Relaxed structures: Cu3VS2Te2

In Cu3VS2Te2, a fraction x of the Te atoms was replaced by Se. Every composition used one cell of 16 atoms with 4 of these sites, and the atoms and the lattice relaxed.

Cu3VS2Te2 (Cmm2), relaxed in PBEsol (VASP):
{"group": "Cmm2", "cell": {"a": 7.694, "b": 8.085, "c": 5.542}, "sites": [["Cu", "2a", 0, 0, 0], ["Cu", "4c", 0.25, 0.25, 0.5374], ["S", "4e", 0, 0.2223, 0.7491], ["Te", "4d", 0.228, 0.5, 0.2563], ["V", "2a", 0, 0, 0.5182]]}

Cu6V2S4Te3Se (Cm), relaxed in PBEsol (VASP):
{"group": "Cm", "cell": {"a": 13.291, "b": 8.021, "c": 7.641, "beta": 123.98}, "sites": [["Cu", "2a", 0.0008, 0, 0.0004], ["Cu", "2a", 0.497, 0, 0.5018], ["Cu", "4b", 0.2316, 0.2479, 0.981], ["Cu", "4b", 0.2347, 0.2463, 0.4868], ["S", "4b", 0.1241, 0.276, 0.6267], ["S", "4b", 0.1262, 0.2235, 0.13], ["Se", "2a", 0.3608, 0, 0.613], ["Te", "2a", 0.3706, 0.5, 0.1439], ["Te", "2a", 0.3752, 0.5, 0.602], ["Te", "2a", 0.376, 0, 0.1003], ["V", "2a", 0.2404, 0.5, 0.7417], ["V", "2a", 0.2426, 0, 0.2442]]}

Cu6V2S4TeSe3 (Cm), relaxed in r2SCAN (VASP):
{"group": "Cm", "cell": {"a": 13.31, "b": 7.974, "c": 7.651, "beta": 124.07}, "sites": [["Cu", "2a", 0.4963, 0, 0.4958], ["Cu", "2a", 0.4985, 0.5, 0.004], ["Cu", "4b", 0.2352, 0.2468, 0.4869], ["Cu", "4b", 0.2374, 0.2484, 0.9875], ["S", "4b", 0.1257, 0.2749, 0.6289], ["S", "4b", 0.1265, 0.2248, 0.1294], ["Se", "2a", 0.3616, 0.5, 0.1126], ["Se", "2a", 0.3624, 0, 0.6136], ["Se", "2a", 0.3657, 0, 0.1141], ["Te", "2a", 0.3769, 0.5, 0.6029], ["V", "2a", 0.2423, 0.5, 0.7436], ["V", "2a", 0.2431, 0, 0.2443]]}

Cu6V2S4TeSe3 (Cm), relaxed in PBEsol (VASP):
{"group": "Cm", "cell": {"a": 13.139, "b": 7.885, "c": 7.549, "beta": 124.0}, "sites": [["Cu", "2a", 0.4961, 0, 0.4953], ["Cu", "2a", 0.4983, 0.5, 0.0038], ["Cu", "4b", 0.2353, 0.2467, 0.4871], ["Cu", "4b", 0.238, 0.2484, 0.9879], ["S", "4b", 0.124, 0.2727, 0.6278], ["S", "4b", 0.1251, 0.227, 0.1279], ["Se", "2a", 0.3627, 0.5, 0.1177], ["Se", "2a", 0.3636, 0, 0.6184], ["Se", "2a", 0.3673, 0, 0.1118], ["Te", "2a", 0.3784, 0.5, 0.6004], ["V", "2a", 0.2422, 0.5, 0.7436], ["V", "2a", 0.2431, 0, 0.2442]]}
